Relaxed structures from a DFT study of BH2N(C(CH3)(NCH3))(CH3) adsorbed on Ru(10-15)

They can include metastable forms and reference structures, such as a clean host or a free molecule. Learned potentials proposed many of the starting structures, and made any amorphous part.

A slab (BC4H11N2Ru80), relaxed in rev-vdW-DF2 with the first 40 atoms held:
98
Lattice="12.5651 0 0 -1.1695 10.7792 0 0 0 25" pbc="T T F"
Ru 6.883 0.747 6
Ru 6.591 3.442 6
Ru 6.299 6.136 6
Ru 6.006 8.831 6
Ru 0.308 0.034 6.134
Ru 0.016 2.728 6.134
Ru -0.276 5.423 6.134
Ru -0.569 8.118 6.134
Ru 4.544 1.856 6.803
Ru 4.252 4.551 6.803
Ru 3.96 7.246 6.803
Ru 3.667 9.941 6.803
Ru 10.535 1.143 6.937
Ru 10.242 3.838 6.937
Ru 9.95 6.533 6.937
Ru 9.657 9.227 6.937
Ru 2.498 0.271 7.607
Ru 2.205 2.966 7.607
Ru 1.913 5.661 7.607
Ru 1.621 8.355 7.607
Ru 8.196 2.252 7.741
Ru 7.903 4.947 7.741
Ru 7.611 7.642 7.741
Ru 7.318 10.337 7.741
Ru 0.159 1.381 8.411
Ru -0.134 4.075 8.411
Ru -0.426 6.77 8.411
Ru -0.718 9.465 8.411
Ru 6.149 0.667 8.544
Ru 5.857 3.362 8.544
Ru 5.564 6.057 8.544
Ru 5.272 8.752 8.544
Ru 10.385 2.49 9.214
Ru 10.092 5.185 9.214
Ru 9.8 7.88 9.214
Ru 9.508 10.574 9.214
Ru 3.81 1.777 9.348
Ru 3.518 4.471 9.348
Ru 3.225 7.166 9.348
Ru 2.933 9.861 9.348
Ru 8.356 0.901 10.008
Ru 8.053 3.602 10.008
Ru 7.762 6.291 10.017
Ru 7.473 8.988 10.007
Ru 1.774 0.192 10.114
Ru 1.471 2.889 10.097
Ru 1.185 5.603 10.1
Ru 0.89 8.284 10.126
Ru 5.993 2.013 10.799
Ru 5.688 4.708 10.805
Ru 5.418 7.404 10.796
Ru 5.125 10.092 10.793
Ru 11.969 1.303 10.939
Ru 11.653 3.995 10.934
Ru 11.376 6.691 10.931
Ru 11.085 9.375 10.919
Ru 3.941 0.417 11.641
Ru 3.655 3.118 11.644
Ru 3.35 5.833 11.635
Ru 3.046 8.506 11.647
Ru 9.61 2.396 11.729
Ru 9.05 7.807 11.74
Ru 8.77 10.489 11.729
Ru 9.333 5.094 11.754
Ru 1.599 1.537 12.338
Ru 1.275 4.297 12.325
Ru 0.973 6.948 12.322
Ru 0.689 9.621 12.323
Ru 7.549 0.811 12.469
Ru 7.264 3.518 12.476
Ru 6.938 6.19 12.485
Ru 6.678 8.895 12.47
Ru 11.56 5.383 13.084
Ru 11.302 8.052 13.081
Ru 11.023 10.763 13.135
Ru 5.381 1.899 13.246
Ru 11.914 2.667 13.151
Ru 4.737 7.335 13.233
Ru 4.454 10.001 13.227
Ru 5.024 4.596 13.293
B 2.668 3.266 13.75
H 1.914 4.373 13.946
N 1.932 2.078 14.413
H 3.72 3.663 14.427
N 12.217 1.269 14.777
H 3.64 0.92 14.863
C 0.545 2.355 14.868
C 2.665 1.173 15.317
H 2.103 0.235 15.446
H 10.532 0.263 15.507
C 11.242 1.026 15.85
H 1.141 4.125 15.932
H 10.672 1.931 16.11
C 0.462 3.273 16.068
H 12.013 3.672 16.204
H 2.834 1.657 16.294
H 11.761 0.656 16.75
H 0.748 2.748 16.998

A slab (BC4H11N2Ru80), relaxed in rev-vdW-DF2 with the first 40 atoms held:
98
Lattice="12.5651 0 0 -1.1695 10.7792 0 0 0 25" pbc="T T F"
Ru 6.883 0.747 6
Ru 6.591 3.442 6
Ru 6.299 6.136 6
Ru 6.006 8.831 6
Ru 0.308 0.034 6.134
Ru 0.016 2.728 6.134
Ru -0.276 5.423 6.134
Ru -0.569 8.118 6.134
Ru 4.544 1.856 6.803
Ru 4.252 4.551 6.803
Ru 3.96 7.246 6.803
Ru 3.667 9.941 6.803
Ru 10.535 1.143 6.937
Ru 10.242 3.838 6.937
Ru 9.95 6.533 6.937
Ru 9.657 9.227 6.937
Ru 2.498 0.271 7.607
Ru 2.205 2.966 7.607
Ru 1.913 5.661 7.607
Ru 1.621 8.355 7.607
Ru 8.196 2.252 7.741
Ru 7.903 4.947 7.741
Ru 7.611 7.642 7.741
Ru 7.318 10.337 7.741
Ru 0.159 1.381 8.411
Ru -0.134 4.075 8.411
Ru -0.426 6.77 8.411
Ru -0.718 9.465 8.411
Ru 6.149 0.667 8.544
Ru 5.857 3.362 8.544
Ru 5.564 6.057 8.544
Ru 5.272 8.752 8.544
Ru 10.385 2.49 9.214
Ru 10.092 5.185 9.214
Ru 9.8 7.88 9.214
Ru 9.508 10.574 9.214
Ru 3.81 1.777 9.348
Ru 3.518 4.471 9.348
Ru 3.225 7.166 9.348
Ru 2.933 9.861 9.348
Ru 8.353 0.899 10.01
Ru 8.056 3.603 10.006
Ru 7.76 6.289 10.004
Ru 7.466 8.992 10.001
Ru 1.768 0.189 10.113
Ru 1.474 2.887 10.113
Ru 1.179 5.58 10.107
Ru 0.897 8.276 10.109
Ru 5.985 2 10.8
Ru 5.699 4.728 10.785
Ru 5.427 7.401 10.796
Ru 5.107 10.086 10.782
Ru 11.969 1.308 10.947
Ru 11.676 3.986 10.944
Ru 11.386 6.689 10.928
Ru 11.101 9.383 10.928
Ru 3.925 0.432 11.644
Ru 3.624 3.122 11.608
Ru 3.338 5.83 11.645
Ru 9.64 2.412 11.739
Ru 9.345 5.128 11.725
Ru 9.045 7.793 11.732
Ru 3.053 8.509 11.67
Ru 8.781 10.464 11.721
Ru 1.585 1.537 12.323
Ru 1.283 4.232 12.325
Ru 0.992 6.921 12.32
Ru 0.702 9.621 12.324
Ru 7.607 0.779 12.506
Ru 7.263 3.528 12.501
Ru 6.968 6.221 12.465
Ru 6.676 8.897 12.459
Ru 11.923 2.657 13.124
Ru 11.609 5.365 13.082
Ru 11.305 8.041 13.081
Ru 11.027 10.725 13.085
Ru 4.742 7.33 13.228
Ru 4.438 10.001 13.224
Ru 5.305 1.905 13.307
Ru 4.995 4.685 13.258
B 8.582 2.235 13.852
H 9.841 2.455 13.967
H 8.34 0.952 14.126
N 7.644 3.159 14.585
N 5.245 3.369 14.846
C 6.375 2.546 15.031
H 9.026 4.702 14.961
H 3.302 3.911 15.415
C 8.152 4.246 15.446
H 7.375 5.016 15.567
C 4.154 3.355 15.831
H 3.812 2.334 16.061
H 7.333 0.995 16.155
C 6.498 1.698 16.275
H 8.445 3.844 16.43
H 5.59 1.111 16.456
H 4.487 3.847 16.76
H 6.694 2.315 17.171

A slab (BC4H11N2Ru80), relaxed in rev-vdW-DF2 with the first 40 atoms held:
98
Lattice="12.5651 0 0 -1.1695 10.7792 0 0 0 25" pbc="T T F"
Ru 6.883 0.747 6
Ru 6.591 3.442 6
Ru 6.299 6.136 6
Ru 6.006 8.831 6
Ru 0.308 0.034 6.134
Ru 0.016 2.728 6.134
Ru -0.276 5.423 6.134
Ru -0.569 8.118 6.134
Ru 4.544 1.856 6.803
Ru 4.252 4.551 6.803
Ru 3.96 7.246 6.803
Ru 3.667 9.941 6.803
Ru 10.535 1.143 6.937
Ru 10.242 3.838 6.937
Ru 9.95 6.533 6.937
Ru 9.657 9.227 6.937
Ru 2.498 0.271 7.607
Ru 2.205 2.966 7.607
Ru 1.913 5.661 7.607
Ru 1.621 8.355 7.607
Ru 8.196 2.252 7.741
Ru 7.903 4.947 7.741
Ru 7.611 7.642 7.741
Ru 7.318 10.337 7.741
Ru 0.159 1.381 8.411
Ru -0.134 4.075 8.411
Ru -0.426 6.77 8.411
Ru -0.718 9.465 8.411
Ru 6.149 0.667 8.544
Ru 5.857 3.362 8.544
Ru 5.564 6.057 8.544
Ru 5.272 8.752 8.544
Ru 10.385 2.49 9.214
Ru 10.092 5.185 9.214
Ru 9.8 7.88 9.214
Ru 9.508 10.574 9.214
Ru 3.81 1.777 9.348
Ru 3.518 4.471 9.348
Ru 3.225 7.166 9.348
Ru 2.933 9.861 9.348
Ru 8.346 0.904 10.003
Ru 8.05 3.604 9.996
Ru 7.764 6.295 10.009
Ru 7.471 8.986 10.009
Ru 1.771 0.189 10.115
Ru 1.471 2.895 10.136
Ru 1.18 5.581 10.124
Ru 0.89 8.277 10.126
Ru 6.002 2.015 10.794
Ru 5.709 4.71 10.794
Ru 5.42 7.408 10.795
Ru 5.13 10.1 10.792
Ru 11.983 1.272 10.925
Ru 11.677 4.007 10.922
Ru 11.38 6.704 10.923
Ru 11.087 9.385 10.95
Ru 3.934 0.419 11.642
Ru 3.639 3.12 11.646
Ru 3.344 5.816 11.647
Ru 3.05 8.508 11.642
Ru 9.61 2.412 11.722
Ru 9.34 5.097 11.742
Ru 9.049 7.797 11.743
Ru 8.758 10.493 11.721
Ru 1.626 1.485 12.303
Ru 0.995 6.959 12.315
Ru 0.685 9.625 12.339
Ru 1.302 4.257 12.387
Ru 7.55 0.822 12.471
Ru 7.264 3.514 12.466
Ru 6.964 6.211 12.473
Ru 6.673 8.906 12.472
Ru 11.885 2.587 13.081
Ru 11.503 5.411 13.139
Ru 11.312 8.032 13.095
Ru 5.328 1.944 13.227
Ru 5.035 4.636 13.231
Ru 4.739 7.327 13.23
Ru 4.449 10.022 13.228
Ru 11.006 10.764 13.166
H 1.474 4.412 14.266
B 0.214 4.111 14.404
H 2.147 2.274 14.913
H -0.473 5.124 14.875
N 11.436 0.68 14.952
H 9.386 0.095 15.118
C 11.365 2.058 15.086
N 0.081 2.748 15.055
H 9.265 2.412 15.409
H 9.421 9.602 15.425
C 1.291 2.082 15.579
C 9.205 10.668 15.573
H 1.126 1.002 15.655
H 10.308 3.814 15.726
C 10.235 2.724 15.82
H 1.512 2.505 16.573
H 10.318 0.094 16.656
H 10.265 2.462 16.893

A slab (BC4H11N2Ru80), relaxed in rev-vdW-DF2 with the first 40 atoms held:
98
Lattice="12.5651 0 0 -1.1695 10.7792 0 0 0 25" pbc="T T F"
Ru 6.883 0.747 6
Ru 6.591 3.442 6
Ru 6.299 6.136 6
Ru 6.006 8.831 6
Ru 0.308 0.034 6.134
Ru 0.016 2.728 6.134
Ru -0.276 5.423 6.134
Ru -0.569 8.118 6.134
Ru 4.544 1.856 6.803
Ru 4.252 4.551 6.803
Ru 3.96 7.246 6.803
Ru 3.667 9.941 6.803
Ru 10.535 1.143 6.937
Ru 10.242 3.838 6.937
Ru 9.95 6.533 6.937
Ru 9.657 9.227 6.937
Ru 2.498 0.271 7.607
Ru 2.205 2.966 7.607
Ru 1.913 5.661 7.607
Ru 1.621 8.355 7.607
Ru 8.196 2.252 7.741
Ru 7.903 4.947 7.741
Ru 7.611 7.642 7.741
Ru 7.318 10.337 7.741
Ru 0.159 1.381 8.411
Ru -0.134 4.075 8.411
Ru -0.426 6.77 8.411
Ru -0.718 9.465 8.411
Ru 6.149 0.667 8.544
Ru 5.857 3.362 8.544
Ru 5.564 6.057 8.544
Ru 5.272 8.752 8.544
Ru 10.385 2.49 9.214
Ru 10.092 5.185 9.214
Ru 9.8 7.88 9.214
Ru 9.508 10.574 9.214
Ru 3.81 1.777 9.348
Ru 3.518 4.471 9.348
Ru 3.225 7.166 9.348
Ru 2.933 9.861 9.348
Ru 8.347 0.905 10.009
Ru 8.057 3.6 10.003
Ru 7.765 6.296 10.006
Ru 7.469 8.991 10.007
Ru 1.767 0.187 10.114
Ru 1.467 2.888 10.113
Ru 1.183 5.578 10.119
Ru 0.89 8.277 10.112
Ru 5.985 2.019 10.807
Ru 5.71 4.709 10.791
Ru 5.414 7.409 10.79
Ru 5.116 10.097 10.787
Ru 11.96 1.3 10.923
Ru 11.676 3.993 10.923
Ru 11.38 6.687 10.929
Ru 11.09 9.382 10.918
Ru 3.634 3.142 11.601
Ru 3.044 8.513 11.648
Ru 3.928 0.434 11.666
Ru 9.331 5.102 11.746
Ru 3.345 5.813 11.656
Ru 9.044 7.798 11.739
Ru 9.626 2.412 11.75
Ru 8.752 10.483 11.753
Ru 1.264 4.245 12.326
Ru 0.994 6.921 12.326
Ru 0.68 9.581 12.312
Ru 7.611 0.825 12.436
Ru 1.587 1.535 12.398
Ru 7.288 3.557 12.461
Ru 6.959 6.202 12.47
Ru 6.663 8.916 12.472
Ru 11.848 2.67 13.077
Ru 11.594 5.349 13.074
Ru 11.294 8.042 13.072
Ru 10.948 10.708 13.067
Ru 5.048 4.653 13.228
Ru 4.746 7.327 13.225
Ru 5.287 1.944 13.334
Ru 4.496 9.992 13.302
B 3.308 1.15 13.855
H 2.092 1.712 14.059
H 3.954 2.389 14.292
N 5.769 0.619 14.919
N 3.471 0.191 15.014
H 7.727 1.329 15.115
H 1.12 9.221 15.311
H 0.247 10.769 15.285
C 3.564 10.638 15.427
C 1.168 10.28 15.625
C 7.003 0.759 15.713
H 6.285 10.567 15.964
H 6.787 1.323 16.636
H 3.081 8.884 16.571
C 3.756 9.747 16.619
H 4.781 9.368 16.664
H 1.217 10.334 16.723
H 3.546 10.295 17.556

A slab (BC4H11N2Ru80), relaxed in rev-vdW-DF2 with the first 40 atoms held:
98
Lattice="12.5651 0 0 -1.1695 10.7792 0 0 0 25" pbc="T T F"
Ru 6.883 0.747 6
Ru 6.591 3.442 6
Ru 6.299 6.136 6
Ru 6.006 8.831 6
Ru 0.308 0.034 6.134
Ru 0.016 2.728 6.134
Ru -0.276 5.423 6.134
Ru -0.569 8.118 6.134
Ru 4.544 1.856 6.803
Ru 4.252 4.551 6.803
Ru 3.96 7.246 6.803
Ru 3.667 9.941 6.803
Ru 10.535 1.143 6.937
Ru 10.242 3.838 6.937
Ru 9.95 6.533 6.937
Ru 9.657 9.227 6.937
Ru 2.498 0.271 7.607
Ru 2.205 2.966 7.607
Ru 1.913 5.661 7.607
Ru 1.621 8.355 7.607
Ru 8.196 2.252 7.741
Ru 7.903 4.947 7.741
Ru 7.611 7.642 7.741
Ru 7.318 10.337 7.741
Ru 0.159 1.381 8.411
Ru -0.134 4.075 8.411
Ru -0.426 6.77 8.411
Ru -0.718 9.465 8.411
Ru 6.149 0.667 8.544
Ru 5.857 3.362 8.544
Ru 5.564 6.057 8.544
Ru 5.272 8.752 8.544
Ru 10.385 2.49 9.214
Ru 10.092 5.185 9.214
Ru 9.8 7.88 9.214
Ru 9.508 10.574 9.214
Ru 3.81 1.777 9.348
Ru 3.518 4.471 9.348
Ru 3.225 7.166 9.348
Ru 2.933 9.861 9.348
Ru 8.346 0.907 10.008
Ru 8.045 3.595 9.995
Ru 7.76 6.296 10.006
Ru 7.474 8.99 10.012
Ru 1.767 0.197 10.118
Ru 1.471 2.889 10.127
Ru 1.182 5.576 10.138
Ru 0.888 8.273 10.108
Ru 6.003 2.015 10.794
Ru 5.709 4.709 10.795
Ru 5.416 7.406 10.796
Ru 5.13 10.1 10.792
Ru 11.966 1.282 10.924
Ru 11.679 3.97 10.91
Ru 11.387 6.724 10.912
Ru 11.084 9.377 10.952
Ru 3.921 0.427 11.646
Ru 3.346 5.817 11.647
Ru 3.046 8.512 11.645
Ru 9.633 2.41 11.74
Ru 3.627 3.123 11.651
Ru 9.305 5.099 11.737
Ru 9.05 7.791 11.739
Ru 8.752 10.495 11.741
Ru 1.581 1.502 12.315
Ru 1.027 6.953 12.293
Ru 0.716 9.63 12.304
Ru 1.29 4.241 12.39
Ru 7.545 0.822 12.475
Ru 7.26 3.511 12.47
Ru 6.962 6.213 12.474
Ru 6.672 8.902 12.472
Ru 11.829 2.577 13.134
Ru 11.413 5.398 13.051
Ru 11.014 10.74 13.089
Ru 5.314 1.942 13.228
Ru 5.034 4.637 13.232
Ru 4.731 7.331 13.232
Ru 11.37 8.026 13.172
Ru 4.443 10.027 13.229
H 1.461 4.36 14.26
B 0.171 4.21 14.356
H -0.148 3.029 14.832
N -0.567 5.338 15.082
N -0.326 7.682 15.105
H -0.309 9.76 15.41
H 1.301 9.006 15.461
H 10.372 4.091 15.591
C 0.086 6.529 15.551
C 0.244 8.875 15.751
C 10.877 4.978 15.995
H 10.165 5.812 16.041
H 2.16 6.615 16.053
C 1.202 6.34 16.531
H 1.267 5.291 16.845
H 0.171 8.804 16.848
H 11.265 4.751 17.003
H 1.092 6.977 17.42
